Relaxed surfaces of Ta5CrWC5 (I4mm)

Miller indices refer to the conventional cell with roughly a = 3.2 Å, c = 28.3 Å. A slab's termination, or an adsorbate's site, needn't be the most stable one. Unless it was free, the lattice is the bulk crystal's, which may come from another functional.

A (001) slab (5 C, 1 Cr, 5 Ta and 1 W atoms), relaxed in r2SCAN with the first 4 atoms held:
12
Lattice="3.1497 0 0 0 3.1497 0 0 0 26.7489" pbc="T T F"
W 1.575 1.575 11.706
Cr 0 0 12.945
C 0 0 14.884
Ta 1.575 1.575 14.852
C 0 0 7.407
Ta 1.575 1.575 7.575
C 1.575 1.575 9.596
Ta 0 0 9.743
Ta 0 0 17.033
C 1.575 1.575 17.082
Ta 1.575 1.575 19.172
C 0 0 19.362

A (001) slab (5 C, 1 Cr, 5 Ta and 1 W atoms), relaxed in r2SCAN with the first 4 atoms held:
12
Lattice="3.1497 0 0 0 3.1497 0 0 0 26.7426" pbc="T T F"
Ta 0 0 11.898
C 1.575 1.575 11.863
W 1.575 1.575 13.937
Cr 0 0 15.175
C 1.575 1.575 7.389
Ta 0 0 7.579
C 0 0 9.662
Ta 1.575 1.575 9.727
Ta 1.575 1.575 17.017
C 0 0 17.154
Ta 0 0 19.178
C 1.575 1.575 19.333

A (110) slab (25 C, 5 Cr, 25 Ta and 5 W atoms), relaxed in r2SCAN:
60
Lattice="4.4544 0 0 -2.2272 14.0763 0 0 0 23.8087" pbc="T T F"
C 2.227 4.423 7.293
C 0 9.647 7.347
C 0 2.22 7.387
C 2.227 11.832 7.386
C 0 14.071 7.375
Ta 2.227 2.208 7.571
Ta -0.001 4.348 7.561
W 2.227 6.48 7.591
Cr 0 7.737 7.604
Ta 2.228 9.693 7.574
Ta 0 11.852 7.575
Ta 2.227 14.069 7.58
Ta 0 2.216 9.694
C 2.227 2.219 9.671
C 0 4.381 9.668
Ta 2.227 4.457 9.674
W 0 6.485 9.686
Cr 2.227 7.693 9.704
Ta 0 9.599 9.696
C 2.227 9.667 9.671
C 0 11.832 9.673
Ta 2.227 11.839 9.696
Ta 0 14.064 9.696
C 2.227 14.064 9.677
C 0 2.224 11.904
Ta 2.227 2.238 11.904
Ta 0 4.434 11.904
C 2.227 4.4 11.904
W 2.227 6.474 11.904
Cr 0.001 7.703 11.904
C 0 9.642 11.904
Ta 2.227 9.62 11.904
Ta 0 11.829 11.904
C 2.227 11.824 11.904
C 0 14.068 11.904
Ta 2.227 14.066 11.904
Ta 0 2.216 14.115
C 2.227 2.219 14.137
C 0 4.381 14.14
Ta 2.227 4.457 14.134
W 0 6.485 14.123
Cr 2.227 7.693 14.105
Ta 0 9.599 14.113
C 2.227 9.667 14.138
C 0 11.832 14.135
Ta 2.227 11.839 14.112
Ta 0 14.064 14.113
C 2.227 14.064 14.131
Ta 2.227 2.208 16.238
Ta -0.001 4.348 16.248
W 2.227 6.48 16.217
Cr 0 7.737 16.205
Ta 2.228 9.693 16.234
Ta 0 11.852 16.233
Ta 2.227 14.069 16.229
C 0 2.22 16.422
C 2.227 11.832 16.423
C 0 14.071 16.433
C 2.227 4.423 16.516
C 0 9.647 16.462

A (001) slab with H added as an adsorbate (20 C, 4 Cr, 1 H, 20 Ta and 4 W atoms), relaxed in r2SCAN with the first 24 atoms held:
49
Lattice="6.2994 0 0 0 6.2994 0 0 0 26.7489" pbc="T T F"
C 0 0 6.157
C 3.15 0 6.157
C 0 3.15 6.157
C 3.15 3.15 6.157
Ta 1.575 1.575 6.325
Ta 4.725 1.575 6.325
Ta 1.575 4.725 6.325
Ta 4.725 4.725 6.325
C 1.575 1.575 8.346
C 4.725 1.575 8.346
C 1.575 4.725 8.346
C 4.725 4.725 8.346
Ta 0 0 8.493
Ta 3.15 0 8.493
Ta 0 3.15 8.493
Ta 3.15 3.15 8.493
W 1.575 1.575 10.456
W 4.725 1.575 10.456
W 1.575 4.725 10.456
W 4.725 4.725 10.456
Cr 0 0 11.695
Cr 3.15 0 11.695
Cr 0 3.15 11.695
Cr 3.15 3.15 11.695
C 0.001 0.001 13.623
C 3.148 0.001 13.623
Ta 1.575 1.575 13.575
Ta 4.725 1.575 13.618
C 0.001 3.148 13.623
C 3.148 3.148 13.623
Ta 1.575 4.725 13.618
Ta 4.725 4.725 13.626
Ta 0.06 0.06 15.781
Ta 3.09 0.06 15.781
C 1.575 1.575 15.81
C 4.725 1.575 15.837
Ta 0.06 3.09 15.781
Ta 3.09 3.09 15.781
C 1.575 4.725 15.837
C 4.725 4.725 15.833
Ta 4.725 1.575 17.926
Ta 1.575 4.725 17.926
Ta 4.725 4.725 17.867
C 3.157 3.157 18.09
C 6.292 3.157 18.09
C 3.157 6.292 18.09
C 6.292 6.292 18.09
Ta 1.575 1.575 18.168
H 1.575 1.575 19.96

A (001) slab with H added as an adsorbate (20 C, 4 Cr, 1 H, 20 Ta and 4 W atoms), relaxed in r2SCAN with the first 24 atoms held:
49
Lattice="6.2994 0 0 0 6.2994 0 0 0 26.7489" pbc="T T F"
C 0 0 6.137
C 3.15 0 6.137
C 0 3.15 6.137
C 3.15 3.15 6.137
Ta 1.575 1.575 6.326
Ta 4.725 1.575 6.326
Ta 1.575 4.725 6.326
Ta 4.725 4.725 6.326
C 1.575 1.575 8.417
C 4.725 1.575 8.417
C 1.575 4.725 8.417
C 4.725 4.725 8.417
Ta 0 0 8.465
Ta 3.15 0 8.465
Ta 0 3.15 8.465
Ta 3.15 3.15 8.465
C 0 0 10.615
C 3.15 0 10.615
Ta 1.575 1.575 10.647
Ta 4.725 1.575 10.647
C 0 3.15 10.615
C 3.15 3.15 10.615
Ta 1.575 4.725 10.647
Ta 4.725 4.725 10.647
Cr 3.153 3.153 12.547
Cr 6.296 3.153 12.547
Cr 3.153 6.296 12.547
Cr 6.296 6.296 12.547
W 1.575 1.575 13.76
W 4.725 1.575 13.808
W 1.575 4.725 13.808
W 4.725 4.725 13.811
Ta 0.024 0.024 15.788
Ta 3.126 0.024 15.788
Ta 0.024 3.126 15.788
Ta 3.126 3.126 15.788
C 1.575 1.575 15.88
C 4.725 1.575 15.918
C 1.575 4.725 15.918
C 4.725 4.725 15.901
Ta 4.725 1.575 17.95
Ta 1.575 4.725 17.95
Ta 4.725 4.725 17.916
Ta 1.575 1.575 18.11
C 3.157 3.157 18.08
C 6.293 3.157 18.08
C 3.157 6.293 18.08
C 6.293 6.293 18.08
H 1.575 1.575 19.924

A (001) slab with S added as an adsorbate (20 C, 4 Cr, 1 S, 20 Ta and 4 W atoms), relaxed in r2SCAN with the first 24 atoms held:
49
Lattice="6.2994 0 0 0 6.2994 0 0 0 26.7489" pbc="T T F"
C 0 0 6.157
C 3.15 0 6.157
C 0 3.15 6.157
C 3.15 3.15 6.157
Ta 1.575 1.575 6.325
Ta 4.725 1.575 6.325
Ta 1.575 4.725 6.325
Ta 4.725 4.725 6.325
C 1.575 1.575 8.346
C 4.725 1.575 8.346
C 1.575 4.725 8.346
C 4.725 4.725 8.346
Ta 0 0 8.493
Ta 3.15 0 8.493
Ta 0 3.15 8.493
Ta 3.15 3.15 8.493
W 1.575 1.575 10.456
W 4.725 1.575 10.456
W 1.575 4.725 10.456
W 4.725 4.725 10.456
Cr 0 0 11.695
Cr 3.15 0 11.695
Cr 0 3.15 11.695
Cr 3.15 3.15 11.695
Ta 1.575 4.725 13.542
Ta 1.575 1.575 13.63
Ta 4.725 1.575 13.613
C 0.003 3.153 13.626
C 3.147 3.153 13.626
Ta 4.725 4.725 13.63
C 0.003 6.297 13.626
C 3.147 6.297 13.626
C 1.575 1.575 15.836
C 4.725 1.575 15.829
Ta 0.066 3.216 15.777
Ta 3.084 3.216 15.777
C 1.575 4.725 15.83
C 4.725 4.725 15.836
Ta 0.066 6.233 15.777
Ta 3.084 6.233 15.777
Ta 1.575 1.575 17.929
Ta 4.725 1.575 17.868
Ta 4.725 4.725 17.929
C 3.163 0.013 18.063
C 6.287 0.013 18.063
C 3.163 3.137 18.063
C 6.287 3.137 18.063
Ta 1.575 4.725 18.506
S 1.575 4.725 20.685

A (001) slab with S added as an adsorbate (20 C, 4 Cr, 1 S, 20 Ta and 4 W atoms), relaxed in r2SCAN with the first 24 atoms held:
49
Lattice="6.2994 0 0 0 6.2994 0 0 0 26.7489" pbc="T T F"
C 0 0 6.157
C 3.15 0 6.157
C 0 3.15 6.157
C 3.15 3.15 6.157
Ta 1.575 1.575 6.325
Ta 4.725 1.575 6.325
Ta 1.575 4.725 6.325
Ta 4.725 4.725 6.325
C 1.575 1.575 8.346
C 4.725 1.575 8.346
C 1.575 4.725 8.346
C 4.725 4.725 8.346
Ta 0 0 8.493
Ta 3.15 0 8.493
Ta 0 3.15 8.493
Ta 3.15 3.15 8.493
W 1.575 1.575 10.456
W 4.725 1.575 10.456
W 1.575 4.725 10.456
W 4.725 4.725 10.456
Cr 0 0 11.695
Cr 3.15 0 11.695
Cr 0 3.15 11.695
Cr 3.15 3.15 11.695
C 3.144 0 13.631
Ta 1.586 1.585 13.576
Ta 4.706 1.589 13.597
C 0 3.15 13.631
Ta 1.586 4.714 13.576
Ta 4.706 4.711 13.597
C 6.295 0 13.659
C 3.14 3.15 13.666
Ta 3.122 0 15.787
Ta 6.294 0 15.786
C 1.567 1.569 15.844
C 4.734 1.567 15.813
Ta 0.033 3.15 15.786
C 1.567 4.731 15.844
C 4.734 4.732 15.813
Ta 3.167 3.15 15.875
Ta 4.657 1.62 17.909
Ta 4.657 4.68 17.909
C 3.182 0 18.025
Ta 1.615 1.626 17.999
Ta 1.615 4.674 17.999
C 6.254 0 18.129
C 6.28 3.15 18.093
C 3.13 3.15 18.276
S 0.672 0 19.802

A (001) slab (20 C, 4 Cr, 20 Ta and 4 W atoms), relaxed in r2SCAN with the first 24 atoms held:
48
Lattice="6.2994 0 0 0 6.2994 0 0 0 26.7489" pbc="T T F"
C 0 0 6.157
C 3.15 0 6.157
C 0 3.15 6.157
C 3.15 3.15 6.157
Ta 1.575 1.575 6.325
Ta 4.725 1.575 6.325
Ta 1.575 4.725 6.325
Ta 4.725 4.725 6.325
C 1.575 1.575 8.346
C 4.725 1.575 8.346
C 1.575 4.725 8.346
C 4.725 4.725 8.346
Ta 0 0 8.493
Ta 3.15 0 8.493
Ta 0 3.15 8.493
Ta 3.15 3.15 8.493
W 1.575 1.575 10.456
W 4.725 1.575 10.456
W 1.575 4.725 10.456
W 4.725 4.725 10.456
Cr 0 0 11.695
Cr 3.15 0 11.695
Cr 0 3.15 11.695
Cr 3.15 3.15 11.695
C 0 0 13.625
C 3.15 0 13.625
Ta 1.575 1.575 13.612
Ta 4.725 1.575 13.609
C 0 3.149 13.625
C 3.15 3.149 13.625
Ta 1.575 4.725 13.61
Ta 4.725 4.725 13.612
Ta 3.151 0.001 15.79
Ta 6.298 0.001 15.79
C 1.575 1.575 15.837
C 4.725 1.575 15.838
Ta 3.151 3.149 15.79
Ta 6.298 3.149 15.79
C 1.575 4.725 15.838
C 4.725 4.725 15.837
Ta 1.575 1.575 17.931
Ta 4.725 1.575 17.933
Ta 1.575 4.725 17.93
Ta 4.725 4.725 17.931
C 0.001 -0.001 18.122
C 3.149 -0.001 18.122
C 0.001 3.15 18.122
C 3.149 3.15 18.122
